Relaxed structures: Pnma CaSnO3(001) on Fd-3m MgAl2O4(110)

1 cell of CaSnO3(001) on 1 of MgAl2O4(110), with [100] along [1-10]; the film is strained by +2.2% and +0.3% in the plane and −0.9% along its normal. The learned potential PET-MAD placed the film on the substrate, for up to three pairs of terminations. DFT then relaxed up to 6 Å on each side of the interface, with the rest of the substrate held and the rest of the film rigid, and the same atoms of each slab alone.

The interface (28 Al, 14 Ca, 14 Mg, 98 O and 14 Sn atoms), relaxed in r2SCAN+rVV10:
168
Lattice="5.7005 0 0 0 8.0617 0 0 0 51.84" pbc="T T F"
O 3.697 4.549 6.565
O 2.929 1.198 6.77
Al 3.006 3.001 6.898
O 1.476 2.97 7.828
Mg 5.477 4.125 7.817
Mg 2.95 5.984 7.764
Al 1.571 0.89 8.044
O 1.402 7.169 7.973
O 4.378 7.204 8.081
Al 4.166 0.88 8.186
O 4.21 2.736 8.229
O 0.067 0.906 9.105
Al 0.059 6.991 9.257
O 2.78 1.151 9.387
Al 2.868 3.035 9.532
O 2.862 4.902 9.512
O 0.004 5.119 9.485
Mg 0.008 1.99 10.769
O 1.563 3.14 10.826
Al 1.419 5.048 10.793
Al 4.286 5.063 10.806
O 1.259 6.923 10.797
O 4.456 6.942 10.818
O 4.139 3.13 10.878
Mg 2.849 7.974 10.872
O 2.85 4.93 12.08
O 0 5.147 12.08
Al 2.85 3.023 12.234
Al 0 7.054 12.234
O 0 0.899 12.387
O 2.85 1.116 12.387
Al 1.425 1.008 13.659
Al 4.275 1.008 13.659
O 1.578 2.915 13.659
O 4.122 2.915 13.659
Mg 0 4.031 13.659
Mg 2.85 6.046 13.659
O 1.272 7.162 13.659
O 4.429 7.162 13.659
O 0 0.899 14.931
O 2.85 1.116 14.931
Al 2.85 3.023 15.084
Al 0 7.054 15.084
O 2.85 4.93 15.237
O 0 5.147 15.237
Mg 2.85 0 16.509
Mg 0 2.015 16.509
O 1.578 3.131 16.509
O 4.122 3.131 16.509
Al 1.425 5.039 16.509
Al 4.275 5.039 16.509
O 1.272 6.946 16.509
O 4.429 6.946 16.509
O 2.85 4.93 17.781
O 0 5.147 17.781
Al 2.85 3.023 17.934
Al 0 7.054 17.934
O 0 0.899 18.087
O 2.85 1.116 18.087
Al 1.425 1.008 19.359
Al 4.275 1.008 19.359
O 1.578 2.915 19.359
O 4.122 2.915 19.359
Mg 0 4.031 19.359
Mg 2.85 6.046 19.359
O 1.272 7.162 19.359
O 4.429 7.162 19.359
O 0 0.899 20.631
O 2.85 1.116 20.631
Al 2.85 3.023 20.784
Al 0 7.054 20.784
O 2.85 4.93 20.938
O 0 5.147 20.938
Mg 0.002 2 22.233
O 1.567 3.13 22.175
O 4.13 3.125 22.198
Al 1.42 5.048 22.204
Al 4.287 5.045 22.212
O 1.263 6.94 22.196
O 4.439 6.947 22.243
Mg 2.844 8.043 22.21
Al 2.83 3.011 23.544
O 2.858 4.896 23.465
O 0.001 5.136 23.519
Al 0.035 7.032 23.727
O 2.865 1.16 23.764
O 0.007 0.934 23.873
O 1.388 7.197 24.933
Al 4.256 0.973 24.979
O 1.56 2.924 24.971
Mg 2.885 6.088 24.974
Al 1.419 0.925 25.102
O 4.224 2.885 25.11
O 4.424 7.223 25.093
Mg 0.03 4.179 25.22
Al 2.808 3.128 26.205
O 2.967 1.12 26.316
O 3.131 4.893 26.482
O 0.35 0.941 26.74
O 0.259 4.981 27.032
Ca 4.867 6.936 27.416
O 1.977 2.978 27.785
Sn 1.963 0.924 28.1
Sn 1.964 5.059 28.14
Ca 5.256 3.012 28.307
O 2.197 7.031 28.496
O 3.708 1.376 29.1
O 3.668 4.551 29.196
O 0.831 1.393 29.714
O 0.868 4.583 29.795
O 5.087 7.01 30.142
Ca 2.333 2.972 30.675
Sn 4.813 0.918 30.753
Sn 4.819 5.036 30.778
Ca 1.658 7.002 30.88
O 4.633 2.968 31.294
O 3.108 0.517 31.834
O 3.132 5.476 31.872
O 0.262 0.534 32.427
O 0.262 5.435 32.427
O 1.758 2.985 32.949
Ca 4.509 7.015 33.411
Sn 1.971 0.97 33.496
Sn 1.971 5 33.495
Ca 5.133 2.984 33.581
O 2.183 7.016 34.043
O 3.678 1.405 34.566
O 3.679 4.564 34.565
O 0.829 1.406 35.155
O 0.829 4.564 35.154
O 5.033 7.016 35.678
Ca 2.283 2.984 36.14
Sn 4.822 0.969 36.225
Sn 4.821 5 36.225
Ca 1.659 7.015 36.31
O 4.608 2.985 36.772
O 3.112 0.535 37.292
O 3.113 5.435 37.294
O 0.262 0.534 37.885
O 0.262 5.435 37.885
O 1.758 2.985 38.407
Ca 4.509 7.015 38.868
Sn 1.971 0.97 38.954
Ca 5.133 2.984 39.039
Sn 1.971 5 38.953
O 2.183 7.016 39.501
O 3.678 1.405 40.024
O 3.679 4.564 40.023
O 0.789 1.416 40.606
O 0.79 4.554 40.606
O 5.028 7.016 41.162
Ca 2.257 2.984 41.578
Sn 4.805 0.968 41.71
Sn 4.805 5 41.709
Ca 1.624 7.015 41.724
O 4.552 2.984 42.265
O 2.972 0.638 42.541
O 2.972 5.329 42.542
O 0.211 0.561 43.442
O 0.208 5.405 43.444
O 1.541 2.984 44.133
Sn 2.055 0.938 44.307
Sn 2.054 5.03 44.306
Ca 4.851 2.987 44.547
Ca 4.562 7.017 44.735
O 2.01 7.014 44.867
O 3.735 1.145 45.297
O 3.733 4.821 45.298

The strained slab of Pnma CaSnO3(001) alone (14 Ca, 42 O and 14 Sn atoms), relaxed in r2SCAN+rVV10:
70
Lattice="5.7005 0 0 0 8.0617 0 0 0 32" pbc="T T F"
O 0.192 0.799 6.931
O 0.191 5.184 6.931
O 1.9 2.992 7.368
Ca 5.063 2.992 7.499
Ca 4.766 7.023 7.672
Sn 1.865 1.008 7.921
Sn 1.865 4.976 7.921
O 2.373 7.023 8.103
O 3.706 1.383 8.788
O 3.706 4.6 8.789
O 0.945 1.309 9.68
O 0.946 4.677 9.681
O 5.067 7.023 9.958
Sn 4.816 0.976 10.516
Ca 2.304 2.992 10.495
Sn 4.816 5.008 10.516
Ca 1.659 7.023 10.651
O 4.59 2.992 11.058
O 3.129 0.532 11.614
O 3.13 5.454 11.614
O 0.242 0.542 12.2
O 0.242 5.443 12.2
O 1.738 2.993 12.722
Ca 4.489 7.024 13.184
Sn 1.951 0.978 13.269
Sn 1.951 5.008 13.268
Ca 5.113 2.993 13.354
O 2.163 7.024 13.816
O 3.658 1.413 14.339
O 3.659 4.573 14.338
O 0.809 1.414 14.928
O 0.809 4.572 14.927
O 5.013 7.024 15.451
Ca 2.263 2.992 15.913
Sn 4.802 0.977 15.998
Sn 4.801 5.008 15.998
Ca 1.639 7.023 16.083
O 4.588 2.993 16.545
O 3.092 0.543 17.066
O 3.093 5.443 17.067
O 0.242 0.542 17.658
O 0.242 5.443 17.658
O 1.738 2.993 18.18
Ca 4.489 7.024 18.642
Sn 1.951 0.978 18.727
Sn 1.951 5.008 18.726
Ca 5.113 2.993 18.812
O 2.163 7.024 19.274
O 3.658 1.413 19.797
O 3.659 4.573 19.796
O 0.769 1.424 20.379
O 0.77 4.562 20.379
O 5.008 7.024 20.935
Ca 2.237 2.993 21.352
Sn 4.785 0.976 21.483
Sn 4.785 5.008 21.483
Ca 1.604 7.024 21.497
O 4.532 2.992 22.038
O 2.952 0.646 22.314
O 2.952 5.337 22.315
O 0.191 0.569 23.215
O 0.188 5.413 23.217
O 1.521 2.992 23.906
Sn 2.035 0.946 24.081
Sn 2.034 5.038 24.079
Ca 4.832 2.995 24.32
Ca 4.542 7.025 24.508
O 1.99 7.022 24.64
O 3.715 1.153 25.07
O 3.713 4.829 25.072
